Relaxed structures from a DFT study of La in place of Al at the 180° domain wall on (21-30) in wurtzite AlN

They can include metastable forms and reference structures, such as a clean host or a free molecule. Learned potentials proposed many of the starting structures, and made any amorphous part.

The defect with the wall at one place (Al107LaN108), relaxed in r2SCAN+rVV10:
216
Lattice="9.9454 0 0 0 8.2116 0 -0.0002 2.931 27.5021" pbc="T T T"
N 2.65 0.242 0.375
N 7.622 0.241 0.374
Al 4.563 0.253 0.381
Al 9.535 0.253 0.378
N 0.162 1.981 0.709
Al 2.076 1.97 0.715
N 5.135 1.982 0.712
Al 7.049 1.97 0.714
N 2.646 5.529 1.392
Al 4.565 5.531 1.401
N 7.617 5.528 1.391
Al 9.536 5.531 1.396
N 0.175 7.277 1.701
Al 2.061 7.272 1.695
N 5.148 7.278 1.706
Al 7.033 7.272 1.696
N 2.659 2.591 2.381
Al 4.547 2.588 2.377
N 7.631 2.591 2.382
Al 9.52 2.588 2.372
N 0.173 4.34 2.707
Al 2.063 4.346 2.708
N 5.145 4.34 2.718
Al 7.034 4.346 2.71
N 2.653 7.867 3.389
Al 4.548 7.868 3.396
N 7.625 7.867 3.391
Al 9.521 7.868 3.39
N 0.167 1.411 3.72
Al 2.063 1.411 3.728
N 5.14 1.413 3.73
Al 7.036 1.411 3.73
N 2.654 4.933 4.4
Al 4.548 4.931 4.406
N 7.624 4.932 4.403
Al 9.52 4.932 4.39
N 0.166 6.688 4.732
Al 2.064 6.69 4.737
N 5.139 6.69 4.742
Al 7.036 6.691 4.74
N 2.653 1.998 5.417
Al 4.548 1.998 5.419
N 7.624 1.998 5.419
Al 9.522 1.997 5.406
N 0.167 3.755 5.721
Al 2.063 3.757 5.744
Al 7.032 3.757 5.75
N 5.138 3.755 5.751
N 2.651 7.278 6.429
Al 4.547 7.277 6.433
N 7.623 7.277 6.434
Al 9.521 7.275 6.423
N 0.167 0.819 6.749
Al 2.062 0.824 6.766
N 5.136 0.824 6.773
Al 7.033 0.824 6.769
N 2.656 4.345 7.43
Al 4.549 4.344 7.438
N 7.618 4.346 7.439
Al 9.513 4.347 7.394
N 0.164 6.089 7.763
Al 2.063 6.098 7.776
N 5.136 6.102 7.784
Al 7.03 6.102 7.784
Al 9.525 1.405 8.435
N 2.647 1.414 8.463
Al 4.546 1.413 8.465
N 7.625 1.409 8.461
N 0.158 3.179 8.71
Al 2.053 3.177 8.778
N 5.143 3.172 8.791
Al 7.036 3.169 8.793
N 2.651 6.686 9.466
Al 4.547 6.687 9.475
N 7.62 6.68 9.482
Al 9.514 6.66 9.451
N 0.159 8.397 9.752
Al 2.055 8.439 9.806
N 5.141 8.444 9.813
Al 7.034 8.444 9.81
N 2.664 3.793 10.45
Al 9.529 3.756 10.392
N 7.617 3.746 10.505
Al 4.532 3.781 10.464
N 0.147 5.515 10.847
Al 2.055 5.526 10.83
N 5.146 5.525 10.841
Al 7.041 5.515 10.847
Al 9.526 9.021 11.412
N 0.3 2.493 11.506
N 2.663 8.998 11.502
Al 4.533 9.01 11.505
N 7.614 9.055 11.511
Al 2.135 2.569 11.773
N 5.022 2.579 11.814
Al 6.898 2.575 11.813
N 2.656 6.133 12.504
Al 4.53 6.136 12.517
Al 9.53 6.201 12.537
N 7.62 6.094 12.557
Al 2.041 7.877 12.875
N 5.151 7.879 12.884
Al 7.044 7.873 12.877
N 0.137 7.968 12.869
N 2.573 3.174 13.557
Al 4.542 3.175 13.562
N 7.187 3.16 13.555
La 9.516 3.151 13.559
Al 2.131 5.01 13.925
N 5.028 4.979 13.91
Al 6.9 4.961 13.913
N 0.295 5.271 13.966
N 2.657 8.387 14.583
Al 4.52 8.412 14.594
N 7.623 8.462 14.586
Al 9.526 8.39 14.659
Al 6.877 1.947 14.909
Al 2.174 1.944 14.974
N 4.972 1.971 14.954
N 0.304 1.77 15.16
N 2.66 5.546 15.637
N 7.611 5.504 15.569
Al 4.547 5.568 15.616
Al 9.538 5.577 15.636
N 5.155 7.282 15.938
Al 7.061 7.256 15.929
N 0.128 7.264 16.027
Al 2.041 7.261 15.951
N 2.26 2.604 16.749
Al 5.174 2.595 16.724
N 7.1 2.559 16.671
Al 0.345 2.557 16.797
N 4.685 4.349 17.039
Al 7.705 4.283 17.01
N 9.633 4.293 17.016
Al 2.774 4.34 17.06
N 2.182 7.883 17.727
Al 5.249 7.871 17.724
N 7.168 7.862 17.707
Al 0.261 7.893 17.766
Al 7.733 9.617 18.015
Al 2.787 9.611 18.062
N 4.663 9.609 18.06
N 9.618 9.627 18.1
Al 0.273 4.93 18.698
N 2.165 4.943 18.718
Al 5.266 4.936 18.706
N 7.155 4.925 18.692
Al 2.766 6.696 19.045
N 4.66 6.686 19.045
Al 7.743 6.684 19.036
N 9.63 6.678 19.062
N 2.175 10.214 19.744
Al 5.258 10.213 19.738
N 7.148 10.21 19.719
Al 0.279 10.215 19.766
Al 2.764 3.762 20.064
N 4.662 3.761 20.056
Al 7.74 3.754 20.055
N 9.635 3.764 20.064
Al 0.279 7.272 20.748
N 2.176 7.279 20.741
Al 5.252 7.276 20.737
N 7.147 7.273 20.73
Al 2.765 9.035 21.084
N 4.662 9.033 21.079
Al 7.735 9.032 21.069
N 9.632 9.027 21.093
Al 5.25 4.344 21.747
N 7.147 4.344 21.743
Al 0.278 4.348 21.752
N 2.174 4.348 21.753
Al 2.765 6.104 22.088
N 4.661 6.101 22.085
Al 7.736 6.102 22.083
N 9.631 6.1 22.093
Al 0.276 9.621 22.776
N 2.174 9.624 22.772
Al 5.25 9.622 22.768
N 7.146 9.622 22.762
Al 2.764 3.172 23.097
N 4.66 3.17 23.096
Al 7.737 3.17 23.091
N 9.632 3.17 23.098
Al 0.277 6.69 23.777
N 2.173 6.689 23.777
Al 5.25 6.689 23.773
N 7.145 6.687 23.773
Al 2.765 8.444 24.112
N 4.66 8.445 24.114
Al 7.737 8.444 24.107
N 9.631 8.444 24.119
Al 0.277 3.756 24.791
N 2.168 3.762 24.785
Al 5.251 3.756 24.789
N 7.14 3.761 24.781
Al 2.766 5.513 25.127
N 4.654 5.51 25.12
Al 7.738 5.512 25.125
N 9.626 5.509 25.122
Al 0.28 9.041 25.809
N 2.165 9.036 25.801
Al 5.253 9.041 25.807
N 7.137 9.035 25.797
Al 2.749 10.783 26.102
N 4.668 10.785 26.109
Al 7.721 10.783 26.099
N 9.64 10.784 26.108
Al 0.264 6.131 26.787
N 2.178 6.119 26.791
Al 5.237 6.131 26.788
N 7.15 6.118 26.79
Al 2.751 7.849 27.123
Al 7.721 7.848 27.12
N 4.664 7.859 27.128
N 9.634 7.859 27.126

The defect with the wall at one place (Al107LaN108), relaxed in r2SCAN+rVV10:
216
Lattice="9.9454 0 0 0 8.2116 0 -0.0002 2.931 27.5021" pbc="T T T"
N 2.648 0.242 0.374
N 7.62 0.242 0.374
Al 4.561 0.253 0.38
Al 9.533 0.253 0.379
N 0.161 1.982 0.709
Al 2.075 1.97 0.714
N 5.133 1.983 0.711
Al 7.046 1.97 0.714
N 2.645 5.53 1.391
Al 4.563 5.531 1.4
N 7.616 5.529 1.392
Al 9.535 5.532 1.396
N 0.175 7.278 1.702
Al 2.06 7.273 1.695
N 5.147 7.278 1.705
Al 7.032 7.273 1.697
N 2.658 2.591 2.381
Al 4.547 2.589 2.377
N 7.63 2.591 2.381
Al 9.52 2.589 2.372
N 0.173 4.341 2.708
Al 2.063 4.347 2.709
N 5.145 4.341 2.718
Al 7.034 4.346 2.711
N 2.654 7.868 3.389
Al 4.549 7.869 3.396
N 7.626 7.868 3.392
Al 9.521 7.869 3.391
N 0.168 1.412 3.72
Al 2.064 1.412 3.728
N 5.14 1.414 3.729
Al 7.036 1.412 3.73
N 2.656 4.934 4.4
Al 4.549 4.933 4.406
N 7.625 4.933 4.404
Al 9.521 4.934 4.391
N 0.167 6.689 4.733
Al 2.066 6.691 4.737
N 5.14 6.691 4.742
Al 7.038 6.692 4.741
N 2.655 2 5.417
Al 4.551 1.999 5.419
N 7.626 2 5.42
Al 9.524 1.998 5.406
N 0.169 3.756 5.722
Al 2.066 3.759 5.745
N 5.141 3.757 5.751
Al 7.034 3.758 5.751
N 2.654 7.279 6.429
Al 4.55 7.279 6.434
N 7.626 7.278 6.435
Al 9.524 7.277 6.424
N 0.17 0.821 6.75
Al 2.066 0.825 6.766
N 5.139 0.826 6.773
Al 7.037 0.826 6.77
N 2.66 4.346 7.43
Al 4.553 4.345 7.439
N 7.622 4.348 7.441
Al 9.516 4.349 7.395
N 0.168 6.091 7.764
Al 2.067 6.1 7.776
N 5.14 6.103 7.785
Al 7.034 6.104 7.785
Al 9.529 1.408 8.436
N 2.652 1.416 8.462
Al 4.551 1.414 8.464
N 7.63 1.412 8.462
N 0.163 3.182 8.713
Al 2.058 3.179 8.779
N 5.148 3.174 8.792
Al 7.041 3.172 8.795
N 2.656 6.687 9.466
Al 4.553 6.688 9.476
N 7.625 6.683 9.483
Al 9.519 6.663 9.453
N 0.165 8.399 9.753
Al 2.061 8.441 9.804
N 5.147 8.445 9.811
Al 7.04 8.448 9.812
Al 9.534 3.76 10.394
N 2.669 3.795 10.452
Al 4.538 3.783 10.465
N 7.623 3.75 10.509
Al 2.06 5.529 10.831
N 5.152 5.526 10.842
Al 7.047 5.519 10.85
N 0.152 5.52 10.851
Al 9.533 9.023 11.413
N 0.308 2.497 11.509
N 2.67 8.999 11.499
Al 4.54 9.01 11.503
N 7.622 9.06 11.512
Al 2.145 2.569 11.775
N 5.029 2.579 11.814
Al 6.905 2.579 11.82
N 2.66 6.135 12.506
Al 4.536 6.135 12.521
Al 9.537 6.204 12.545
N 7.626 6.103 12.559
Al 2.052 7.882 12.875
N 5.158 7.88 12.881
Al 7.051 7.884 12.882
N 0.148 7.976 12.874
La 9.525 3.141 13.558
N 2.576 3.163 13.563
Al 4.561 3.17 13.562
N 7.196 3.166 13.561
Al 2.137 5.005 13.919
N 5.026 4.979 13.915
Al 6.905 4.967 13.906
N 0.293 5.265 13.971
N 2.665 8.395 14.583
Al 4.535 8.406 14.59
N 7.634 8.469 14.589
Al 9.539 8.387 14.665
Al 2.145 1.943 15.002
N 5.034 1.962 14.961
Al 6.907 1.969 14.964
N 0.319 1.773 15.22
Al 4.533 5.532 15.649
N 7.628 5.497 15.583
N 2.671 5.524 15.658
Al 9.522 5.555 15.662
Al 2.048 7.261 15.943
N 5.149 7.265 15.929
Al 7.061 7.261 15.92
N 0.13 7.253 16.022
Al 4.556 2.615 16.642
N 7.623 2.574 16.596
N 2.676 2.616 16.66
Al 9.558 2.554 16.709
N 5.158 4.339 16.946
Al 7.065 4.317 16.936
N 0.147 4.318 16.953
Al 2.068 4.33 16.956
N 2.177 7.878 17.719
Al 5.238 7.869 17.709
N 7.15 7.85 17.703
Al 0.262 7.893 17.758
Al 2.76 9.598 18.072
N 4.678 9.599 18.06
Al 7.697 9.583 18.065
N 9.597 9.593 18.141
Al 0.254 4.938 18.742
N 2.169 4.941 18.731
Al 5.246 4.937 18.728
N 7.167 4.93 18.717
Al 2.762 6.684 19.034
N 4.65 6.682 19.036
Al 7.74 6.679 19.035
N 9.623 6.683 19.062
N 2.166 10.216 19.737
Al 5.245 10.21 19.727
N 7.128 10.213 19.732
Al 0.275 10.212 19.762
Al 2.759 3.763 20.052
N 4.65 3.756 20.052
Al 7.734 3.754 20.053
N 9.623 3.754 20.07
Al 0.274 7.277 20.749
N 2.171 7.279 20.733
Al 5.245 7.277 20.731
N 7.14 7.276 20.728
Al 2.759 9.033 21.081
N 4.653 9.033 21.075
Al 7.73 9.032 21.077
N 9.626 9.03 21.099
N 2.169 4.345 21.748
Al 5.244 4.342 21.746
N 7.139 4.343 21.744
Al 0.273 4.345 21.757
Al 2.758 6.103 22.082
N 4.655 6.1 22.079
Al 7.729 6.101 22.08
N 9.626 6.099 22.09
Al 0.271 9.621 22.779
N 2.169 9.624 22.769
Al 5.243 9.621 22.765
N 7.139 9.623 22.765
Al 2.759 3.171 23.094
N 4.654 3.17 23.094
Al 7.731 3.17 23.093
N 9.627 3.17 23.101
Al 0.272 6.689 23.776
N 2.169 6.688 23.773
Al 5.244 6.689 23.769
N 7.14 6.687 23.771
Al 2.76 8.443 24.11
N 4.655 8.444 24.112
Al 7.732 8.443 24.108
N 9.627 8.443 24.12
Al 0.274 3.756 24.792
N 2.164 3.761 24.784
Al 5.246 3.755 24.788
N 7.136 3.761 24.782
Al 2.762 5.513 25.125
N 4.651 5.51 25.118
Al 7.734 5.512 25.124
N 9.623 5.51 25.122
Al 0.277 9.04 25.809
N 2.161 9.035 25.799
Al 5.249 9.04 25.805
N 7.133 9.035 25.798
Al 2.746 10.783 26.101
N 4.665 10.784 26.107
Al 7.717 10.783 26.1
N 9.636 10.784 26.109
Al 0.261 6.131 26.787
N 2.176 6.12 26.789
Al 5.233 6.131 26.786
N 7.147 6.119 26.789
Al 2.749 7.849 27.122
Al 7.719 7.848 27.121
N 4.661 7.859 27.127
N 9.632 7.859 27.127
